Relaxed point defects in Sc3Ti6C8 (P-31m)

Each is one defect in a periodic cell, named by the atoms that it adds and removes. Nearby atoms may have rearranged, and its site needn't be the most stable one. Unless it was free, the lattice is the bulk crystal's, which may come from another functional.

One interstitial H atom (C48HSc18Ti36, net moment 4.7 μB), relaxed in r2SCAN with the lattice free:
103
Lattice="8.1212 4.6888 0 -16.2424 0 0 -27.0706 0 15.5116" pbc="T T T"
Sc -11.674 1.506 1.521
Sc -6.259 1.506 1.508
Sc -0.851 1.503 1.52
Sc -8.978 3.182 1.521
Sc -3.564 3.184 1.508
Sc 1.856 3.18 1.52
Sc -6.364 4.678 1.508
Sc -0.95 4.686 1.52
Sc 4.465 4.68 1.521
C -15.315 1.569 2.786
C -9.9 1.572 2.791
C -4.487 1.572 2.781
C -12.608 3.11 2.791
C -7.193 3.111 2.781
C -1.782 3.112 2.786
C -9.922 4.687 2.791
C -4.507 4.685 2.781
C 0.909 4.687 2.786
Ti -18.932 1.562 4.029
Ti -13.518 1.559 4.029
Ti -8.101 1.56 4.029
Ti -16.224 3.123 4.031
Ti -10.81 3.123 4.035
Ti -5.396 3.123 4.028
Ti -13.518 4.686 4.064
Ti -8.102 4.686 4.064
Ti -2.689 4.685 4.064
C -22.537 1.556 5.27
C -17.123 1.555 5.271
C -11.71 1.555 5.272
C -19.831 3.128 5.27
C -14.417 3.128 5.271
C -9.002 3.128 5.272
C -17.132 4.686 5.271
C -11.718 4.686 5.272
C -6.303 4.685 5.27
Ti -20.736 1.56 6.509
Ti -15.322 1.56 6.51
Ti -9.907 1.559 6.51
Ti -18.028 3.123 6.51
Ti -12.615 3.123 6.51
Ti -7.2 3.123 6.509
Ti -15.322 4.686 6.51
Ti -9.907 4.686 6.51
Ti -4.494 4.686 6.509
C -24.345 1.56 7.745
C -18.931 1.56 7.745
C -13.517 1.56 7.745
C -21.638 3.123 7.745
C -16.224 3.123 7.745
C -10.81 3.123 7.745
C -18.931 4.686 7.745
C -13.517 4.686 7.745
C -8.103 4.686 7.745
Ti -27.955 1.559 8.98
Ti -22.541 1.56 8.98
Ti -17.126 1.56 8.98
Ti -25.247 3.123 8.98
Ti -19.834 3.123 8.98
Ti -14.42 3.123 8.98
Ti -22.54 4.686 8.98
Ti -17.126 4.686 8.98
Ti -11.713 4.686 8.98
C -26.152 1.555 10.218
C -20.739 1.555 10.218
C -15.325 1.556 10.22
C -23.445 3.128 10.218
C -18.031 3.128 10.22
C -12.618 3.128 10.218
C -20.73 4.686 10.218
C -15.316 4.685 10.22
C -9.902 4.686 10.218
Ti -24.344 4.687 11.425
Ti -18.931 4.685 11.425
Ti -13.518 4.686 11.425
Ti -29.761 1.56 11.46
Ti -24.344 1.559 11.46
Ti -18.931 1.562 11.46
Ti -27.052 3.123 11.455
Ti -21.638 3.123 11.459
Ti -16.224 3.123 11.462
C -33.375 1.572 12.709
C -27.962 1.572 12.699
C -22.547 1.569 12.704
C -30.669 3.111 12.709
C -25.254 3.11 12.699
C -19.838 3.112 12.704
C -27.941 4.687 12.699
C -22.529 4.687 12.704
C -17.113 4.685 12.709
Sc -37.011 1.503 13.97
Sc -31.603 1.506 13.982
Sc -26.188 1.506 13.969
Sc -34.298 3.184 13.982
Sc -28.885 3.182 13.969
Sc -23.476 3.18 13.97
Sc -31.498 4.678 13.982
Sc -26.084 4.68 13.969
Sc -20.67 4.686 13.97
C -37.87 0.003 15.501
C -27.063 0.003 15.501
H -32.466 3.123 15.501
C -24.345 4.674 15.501
